Relaxed crystal structures

CsCu5S3 (Pmma), relaxed in r2SCAN:
{"group": "Pmma", "cell": {"a": 9.584, "b": 3.884, "c": 9.055}, "sites": [["Cs", "2e", 0.25, 0, 0.0566], ["Cu", "2f", 0.25, 0.5, 0.7124], ["Cu", "4i", 0.0807, 0, 0.6344], ["Cu", "4j", 0.1126, 0.5, 0.4241], ["S", "2e", 0.25, 0, 0.4535], ["S", "4j", 0.0294, 0.5, 0.7752]]}

Cu3AsS4 (P-43m), relaxed in r2SCAN:
{"group": "P-43m", "cell": {"a": 5.66}, "sites": [["Cu", "3c", 0, 0.5, 0.5], ["As", "1b", 0.5, 0.5, 0.5], ["S", "4e", 0.2758, 0.2758, 0.2758]]}
